Relaxed surfaces of Ti4GaC2 (Cmcm)

Miller indices refer to the conventional cell with roughly a = 3.2 Å, b = 10.5 Å, c = 11.1 Å. A slab's termination, or an adsorbate's site, needn't be the most stable one. Unless it was free, the lattice is the bulk crystal's, which may come from another functional.

A (130) slab (16 C, 8 Ga and 32 Ti atoms), relaxed in r2SCAN:
56
Lattice="7.0584 0 0 0 11.01 0 0 0 23.274" pbc="T T F"
Ga 6.804 8.257 7.269
Ti 4.839 6.555 7.677
Ti 2.337 8.257 7.668
Ti 4.839 9.96 7.677
C 2.838 6.181 7.901
C 2.838 10.334 7.901
C 5.655 0.697 8.284
C 5.655 4.808 8.284
Ti 0.706 5.592 8.326
Ti 0.706 10.923 8.326
Ga 1.564 2.752 8.622
Ti 3.625 1.157 8.695
Ti 6.097 2.752 8.683
Ti 3.625 4.348 8.695
Ga 4.88 8.257 9.633
Ti 0.388 8.257 9.878
Ti 2.798 6.667 9.998
Ti 2.798 9.848 9.998
C 0.713 6.163 10.28
C 0.713 10.352 10.28
Ti 5.665 5.517 10.501
Ti 5.665 10.998 10.501
C 3.586 0.671 10.707
C 3.586 4.834 10.707
Ti 1.55 1.163 10.943
Ti 1.55 4.342 10.943
Ti 4.011 2.752 11.061
Ga 6.552 2.752 11.204
Ga 2.687 8.257 12.07
Ti 5.229 8.257 12.213
Ti 0.632 6.668 12.331
Ti 0.632 9.847 12.331
C 5.653 6.176 12.567
C 5.653 10.339 12.567
Ti 3.574 0.012 12.773
Ti 3.574 5.493 12.773
C 1.468 0.658 12.994
C 1.468 4.847 12.994
Ti 6.442 1.162 13.276
Ti 6.442 4.343 13.276
Ti 1.793 2.752 13.396
Ga 4.36 2.752 13.641
Ti 5.614 6.662 14.579
Ti 3.143 8.257 14.591
Ti 5.614 9.853 14.579
Ga 0.618 8.257 14.652
Ti 1.475 0.087 14.948
Ti 1.475 5.418 14.948
C 3.584 6.202 14.99
C 3.584 10.313 14.99
C 6.401 0.676 15.373
C 6.401 4.829 15.373
Ti 4.4 1.05 15.597
Ti 6.903 2.752 15.606
Ti 4.4 4.455 15.597
Ga 2.436 2.752 16.005

A (130) slab with H added as an adsorbate (16 C, 8 Ga, 1 H and 32 Ti atoms), relaxed in r2SCAN with the first 32 atoms held:
57
Lattice="7.0584 0 0 0 11.01 0 0 0 23.274" pbc="T T F"
Ga 6.804 8.257 6.019
Ti 4.839 6.555 6.427
Ti 2.337 8.257 6.418
Ti 4.839 9.96 6.427
C 2.838 6.181 6.651
C 2.838 10.334 6.651
C 5.655 0.697 7.034
C 5.655 4.808 7.034
Ti 0.706 5.592 7.076
Ti 0.706 10.923 7.076
Ti 3.625 1.157 7.445
Ga 1.564 2.752 7.372
Ti 6.097 2.752 7.433
Ti 3.625 4.348 7.445
Ga 4.88 8.257 8.383
Ti 0.388 8.257 8.628
Ti 2.798 6.667 8.748
Ti 2.798 9.848 8.748
C 0.713 6.163 9.03
C 0.713 10.352 9.03
Ti 5.665 5.517 9.251
Ti 5.665 10.998 9.251
C 3.586 0.671 9.457
C 3.586 4.834 9.457
Ti 1.55 1.163 9.693
Ti 1.55 4.342 9.693
Ti 4.011 2.752 9.811
Ga 6.552 2.752 9.954
Ga 2.687 8.257 10.82
Ti 5.229 8.257 10.963
Ti 0.632 6.668 11.081
Ti 0.632 9.847 11.081
C 5.656 6.174 11.329
C 5.656 10.34 11.329
Ti 3.578 0.018 11.53
Ti 3.578 5.488 11.53
C 1.472 0.658 11.747
C 1.473 4.847 11.747
Ti 6.45 1.16 12.02
Ti 6.451 4.345 12.02
Ti 1.817 2.752 12.128
Ga 4.382 2.753 12.342
Ti 3.139 8.257 13.347
Ti 5.591 6.636 13.36
Ga 0.598 8.257 13.395
Ti 5.591 9.879 13.36
Ti 1.488 0.098 13.704
Ti 1.488 5.407 13.704
C 3.586 6.184 13.761
C 3.585 10.331 13.76
C 6.421 0.678 14.085
C 6.421 4.827 14.084
Ti 4.414 1.137 14.365
Ti 6.868 2.752 14.379
Ti 4.413 4.367 14.365
Ga 2.38 2.751 14.71
H 5.206 2.753 15.298

A (130) slab with H added as an adsorbate (16 C, 8 Ga, 1 H and 32 Ti atoms), relaxed in r2SCAN with the first 32 atoms held:
57
Lattice="7.0584 0 0 0 11.01 0 0 0 23.274" pbc="T T F"
Ga 6.804 8.257 6.019
Ti 4.839 6.555 6.427
Ti 2.337 8.257 6.418
Ti 4.839 9.96 6.427
C 2.838 6.181 6.651
C 2.838 10.334 6.651
C 5.655 0.697 7.034
C 5.655 4.808 7.034
Ti 0.706 5.592 7.076
Ti 0.706 10.923 7.076
Ti 3.625 1.157 7.445
Ga 1.564 2.752 7.372
Ti 6.097 2.752 7.433
Ti 3.625 4.348 7.445
Ga 4.88 8.257 8.383
Ti 0.388 8.257 8.628
Ti 2.798 6.667 8.748
Ti 2.798 9.848 8.748
C 0.713 6.163 9.03
C 0.713 10.352 9.03
Ti 5.665 5.517 9.251
Ti 5.665 10.998 9.251
C 3.586 0.671 9.457
C 3.586 4.834 9.457
Ti 1.55 1.163 9.693
Ti 1.55 4.342 9.693
Ti 4.011 2.752 9.811
Ga 6.552 2.752 9.954
Ga 2.687 8.257 10.82
Ti 5.229 8.257 10.963
Ti 0.632 6.668 11.081
Ti 0.632 9.847 11.081
C 5.661 6.188 11.332
C 5.661 10.328 11.333
Ti 3.584 0.007 11.529
Ti 3.584 5.498 11.53
C 1.472 0.658 11.745
C 1.472 4.847 11.745
Ti 6.445 1.151 12.035
Ti 6.445 4.355 12.035
Ti 1.797 2.753 12.14
Ga 4.369 2.754 12.376
Ti 5.612 6.69 13.373
Ga 0.688 8.258 13.353
Ti 3.226 8.258 13.362
Ti 5.611 9.824 13.374
Ti 1.491 0.074 13.694
Ti 1.49 5.432 13.694
C 3.571 6.153 13.721
C 3.571 10.364 13.723
C 6.408 0.674 14.12
C 6.409 4.833 14.12
H 4.978 8.258 14.224
Ti 4.411 1.07 14.339
Ti 4.411 4.437 14.339
Ti 6.906 2.754 14.36
Ga 2.434 2.753 14.747

A (130) slab with N added as an adsorbate (16 C, 8 Ga, 1 N and 32 Ti atoms), relaxed in r2SCAN with the first 32 atoms held:
57
Lattice="7.0584 0 0 0 11.01 0 0 0 23.274" pbc="T T F"
Ga 6.804 8.257 6.019
Ti 4.839 6.555 6.427
Ti 2.337 8.257 6.418
Ti 4.839 9.96 6.427
C 2.838 6.181 6.651
C 2.838 10.334 6.651
C 5.655 0.697 7.034
C 5.655 4.808 7.034
Ti 0.706 5.592 7.076
Ti 0.706 10.923 7.076
Ti 3.625 1.157 7.445
Ga 1.564 2.752 7.372
Ti 6.097 2.752 7.433
Ti 3.625 4.348 7.445
Ga 4.88 8.257 8.383
Ti 0.388 8.257 8.628
Ti 2.798 6.667 8.748
Ti 2.798 9.848 8.748
C 0.713 6.163 9.03
C 0.713 10.352 9.03
Ti 5.665 5.517 9.251
Ti 5.665 10.998 9.251
C 3.586 0.671 9.457
C 3.586 4.834 9.457
Ti 1.55 1.163 9.693
Ti 1.55 4.342 9.693
Ti 4.011 2.752 9.811
Ga 6.552 2.752 9.954
Ga 2.687 8.257 10.82
Ti 5.229 8.257 10.963
Ti 0.632 6.668 11.081
Ti 0.632 9.847 11.081
C 5.658 6.163 11.342
C 5.658 10.352 11.342
Ti 3.574 0.009 11.518
Ti 3.574 5.496 11.518
C 1.48 0.66 11.768
C 1.48 4.845 11.768
Ti 6.475 1.163 12.044
Ti 6.475 4.342 12.044
Ti 1.892 2.752 12.088
Ga 4.426 2.752 12.306
Ti 3.094 8.257 13.335
Ti 5.562 6.648 13.358
Ga 0.558 8.257 13.41
Ti 5.562 9.867 13.358
Ti 1.509 0.091 13.728
Ti 1.509 5.414 13.728
C 3.546 6.208 13.738
C 3.546 10.307 13.738
C 6.378 0.665 14.062
C 6.378 4.84 14.062
Ti 4.403 1.151 14.401
Ti 4.403 4.354 14.401
Ti 6.657 2.752 14.592
Ga 2.182 2.752 14.692
N 4.883 2.752 15.364

A (130) slab with N added as an adsorbate (16 C, 8 Ga, 1 N and 32 Ti atoms), relaxed in r2SCAN with the first 32 atoms held:
57
Lattice="7.0584 0 0 0 11.01 0 0 0 23.274" pbc="T T F"
Ga 6.804 8.257 6.019
Ti 4.839 6.555 6.427
Ti 2.337 8.257 6.418
Ti 4.839 9.96 6.427
C 2.838 6.181 6.651
C 2.838 10.334 6.651
C 5.655 0.697 7.034
C 5.655 4.808 7.034
Ti 0.706 5.592 7.076
Ti 0.706 10.923 7.076
Ti 3.625 1.157 7.445
Ga 1.564 2.752 7.372
Ti 6.097 2.752 7.433
Ti 3.625 4.348 7.445
Ga 4.88 8.257 8.383
Ti 0.388 8.257 8.628
Ti 2.798 6.667 8.748
Ti 2.798 9.848 8.748
C 0.713 6.163 9.03
C 0.713 10.352 9.03
Ti 5.665 5.517 9.251
Ti 5.665 10.998 9.251
C 3.586 0.671 9.457
C 3.586 4.834 9.457
Ti 1.55 1.163 9.693
Ti 1.55 4.342 9.693
Ti 4.011 2.752 9.811
Ga 6.552 2.752 9.954
Ga 2.687 8.257 10.82
Ti 5.229 8.257 10.963
Ti 0.632 6.668 11.081
Ti 0.632 9.847 11.081
C 5.641 6.169 11.336
C 5.673 10.354 11.319
Ti 3.595 0.011 11.523
Ti 3.548 5.506 11.495
C 1.43 4.842 11.731
C 1.504 0.67 11.777
Ti 6.412 4.326 12.013
Ti 6.515 1.177 12.057
Ga 4.418 2.669 12.32
Ti 1.882 2.809 12.355
Ti 3.115 8.269 13.328
Ti 5.627 9.844 13.319
Ti 5.523 6.585 13.376
Ga 0.573 8.226 13.398
Ti 1.504 0.026 13.733
Ti 1.417 5.45 13.699
C 3.499 6.186 13.705
C 3.614 10.285 13.733
C 6.482 0.673 14.113
C 6.23 4.779 14.07
Ti 4.513 1.027 14.331
Ti 4.029 4.304 14.255
Ti 7.038 2.905 14.408
N 1.902 3.75 14.438
Ga 2.501 2.15 15.284

A (130) slab (16 C, 8 Ga and 32 Ti atoms), relaxed in HSE06+D4 with the first 32 atoms held:
56
Lattice="7.0584 0 0 0 11.01 0 0 0 23.274" pbc="T T F"
Ga 6.804 8.257 6.019
Ti 4.839 6.555 6.427
Ti 2.337 8.257 6.418
Ti 4.839 9.96 6.427
C 2.838 6.181 6.651
C 2.838 10.334 6.651
C 5.655 0.697 7.034
C 5.655 4.808 7.034
Ti 0.706 5.592 7.076
Ti 0.706 10.923 7.076
Ti 3.625 1.157 7.445
Ga 1.564 2.752 7.372
Ti 6.097 2.752 7.433
Ti 3.625 4.348 7.445
Ga 4.88 8.257 8.383
Ti 0.388 8.257 8.628
Ti 2.798 6.667 8.748
Ti 2.798 9.848 8.748
C 0.713 6.163 9.03
C 0.713 10.352 9.03
Ti 5.665 5.517 9.251
Ti 5.665 10.998 9.251
C 3.586 0.671 9.457
C 3.586 4.834 9.457
Ti 1.55 1.163 9.693
Ti 1.55 4.342 9.693
Ti 4.011 2.752 9.811
Ga 6.552 2.752 9.954
Ga 2.687 8.257 10.82
Ti 5.229 8.257 10.963
Ti 0.632 6.668 11.081
Ti 0.632 9.847 11.081
C 5.651 6.181 11.289
C 5.651 10.334 11.289
Ti 3.577 0.009 11.495
Ti 3.577 5.496 11.495
C 1.47 0.661 11.719
C 1.47 4.844 11.719
Ti 6.439 1.152 11.986
Ti 6.439 4.353 11.986
Ti 1.779 2.752 12.107
Ga 4.361 2.752 12.356
Ti 5.623 6.657 13.284
Ti 3.17 8.257 13.312
Ti 5.623 9.858 13.284
Ga 0.629 8.257 13.377
Ti 1.473 0.089 13.649
Ti 1.473 5.416 13.649
C 3.601 6.199 13.693
C 3.601 10.316 13.693
C 6.402 0.685 14.07
C 6.402 4.82 14.07
Ti 4.411 1.043 14.285
Ti 6.895 2.752 14.287
Ti 4.411 4.462 14.285
Ga 2.441 2.752 14.686

A (130) slab with H added as an adsorbate (16 C, 8 Ga, 1 H and 32 Ti atoms), relaxed in HSE06+D4 with the first 32 atoms held:
57
Lattice="7.0584 0 0 0 11.01 0 0 0 23.274" pbc="T T F"
Ga 6.804 8.257 6.019
Ti 4.839 6.555 6.427
Ti 2.337 8.257 6.418
Ti 4.839 9.96 6.427
C 2.838 6.181 6.651
C 2.838 10.334 6.651
C 5.655 0.697 7.034
C 5.655 4.808 7.034
Ti 0.706 5.592 7.076
Ti 0.706 10.923 7.076
Ti 3.625 1.157 7.445
Ga 1.564 2.752 7.372
Ti 6.097 2.752 7.433
Ti 3.625 4.348 7.445
Ga 4.88 8.257 8.383
Ti 0.388 8.257 8.628
Ti 2.798 6.667 8.748
Ti 2.798 9.848 8.748
C 0.713 6.163 9.03
C 0.713 10.352 9.03
Ti 5.665 5.517 9.251
Ti 5.665 10.998 9.251
C 3.586 0.671 9.457
C 3.586 4.834 9.457
Ti 1.55 1.163 9.693
Ti 1.55 4.342 9.693
Ti 4.011 2.752 9.811
Ga 6.552 2.752 9.954
Ga 2.687 8.257 10.82
Ti 5.229 8.257 10.963
Ti 0.632 6.668 11.081
Ti 0.632 9.847 11.081
C 5.656 6.18 11.302
C 5.656 10.335 11.301
Ti 3.584 0.016 11.503
Ti 3.583 5.489 11.502
C 1.476 0.66 11.72
C 1.477 4.845 11.72
Ti 6.451 1.15 11.98
Ti 6.451 4.355 11.98
Ti 1.807 2.752 12.091
Ga 4.389 2.753 12.306
Ti 5.601 6.629 13.318
Ti 3.17 8.257 13.318
Ti 5.601 9.885 13.317
Ga 0.615 8.257 13.371
Ti 1.489 0.101 13.655
Ti 1.489 5.404 13.655
C 3.605 6.181 13.716
C 3.604 10.333 13.715
C 6.429 0.688 14.03
C 6.429 4.817 14.029
Ti 4.43 1.13 14.303
Ti 6.871 2.752 14.305
Ti 4.43 4.374 14.303
Ga 2.408 2.751 14.645
H 5.229 2.753 15.221

A (130) slab with N added as an adsorbate (16 C, 8 Ga, 1 N and 32 Ti atoms), relaxed in HSE06+D4 with the first 32 atoms held:
57
Lattice="7.0584 0 0 0 11.01 0 0 0 23.274" pbc="T T F"
Ga 6.804 8.257 6.019
Ti 4.839 6.555 6.427
Ti 2.337 8.257 6.418
Ti 4.839 9.96 6.427
C 2.838 6.181 6.651
C 2.838 10.334 6.651
C 5.655 0.697 7.034
C 5.655 4.808 7.034
Ti 0.706 5.592 7.076
Ti 0.706 10.923 7.076
Ti 3.625 1.157 7.445
Ga 1.564 2.752 7.372
Ti 6.097 2.752 7.433
Ti 3.625 4.348 7.445
Ga 4.88 8.257 8.383
Ti 0.388 8.257 8.628
Ti 2.798 6.667 8.748
Ti 2.798 9.848 8.748
C 0.713 6.163 9.03
C 0.713 10.352 9.03
Ti 5.665 5.517 9.251
Ti 5.665 10.998 9.251
C 3.586 0.671 9.457
C 3.586 4.834 9.457
Ti 1.55 1.163 9.693
Ti 1.55 4.342 9.693
Ti 4.011 2.752 9.811
Ga 6.552 2.752 9.954
Ga 2.687 8.257 10.82
Ti 5.229 8.257 10.963
Ti 0.632 6.668 11.081
Ti 0.632 9.847 11.081
C 5.66 6.166 11.317
C 5.66 10.348 11.317
Ti 3.579 0.004 11.489
Ti 3.579 5.501 11.489
C 1.488 0.662 11.745
C 1.488 4.843 11.745
Ti 6.483 1.153 12.013
Ti 1.901 2.752 12.046
Ti 6.483 4.352 12.013
Ga 4.445 2.752 12.263
Ti 5.565 6.643 13.32
Ti 3.113 8.257 13.308
Ti 5.565 9.872 13.32
Ga 0.561 8.257 13.39
Ti 1.518 0.09 13.684
Ti 1.518 5.415 13.684
C 3.553 6.205 13.688
C 3.553 10.31 13.688
C 6.372 0.673 14.014
C 6.372 4.832 14.014
Ti 4.413 1.146 14.335
Ti 4.413 4.359 14.335
Ti 6.64 2.752 14.525
Ga 2.175 2.752 14.639
N 4.869 2.752 15.277
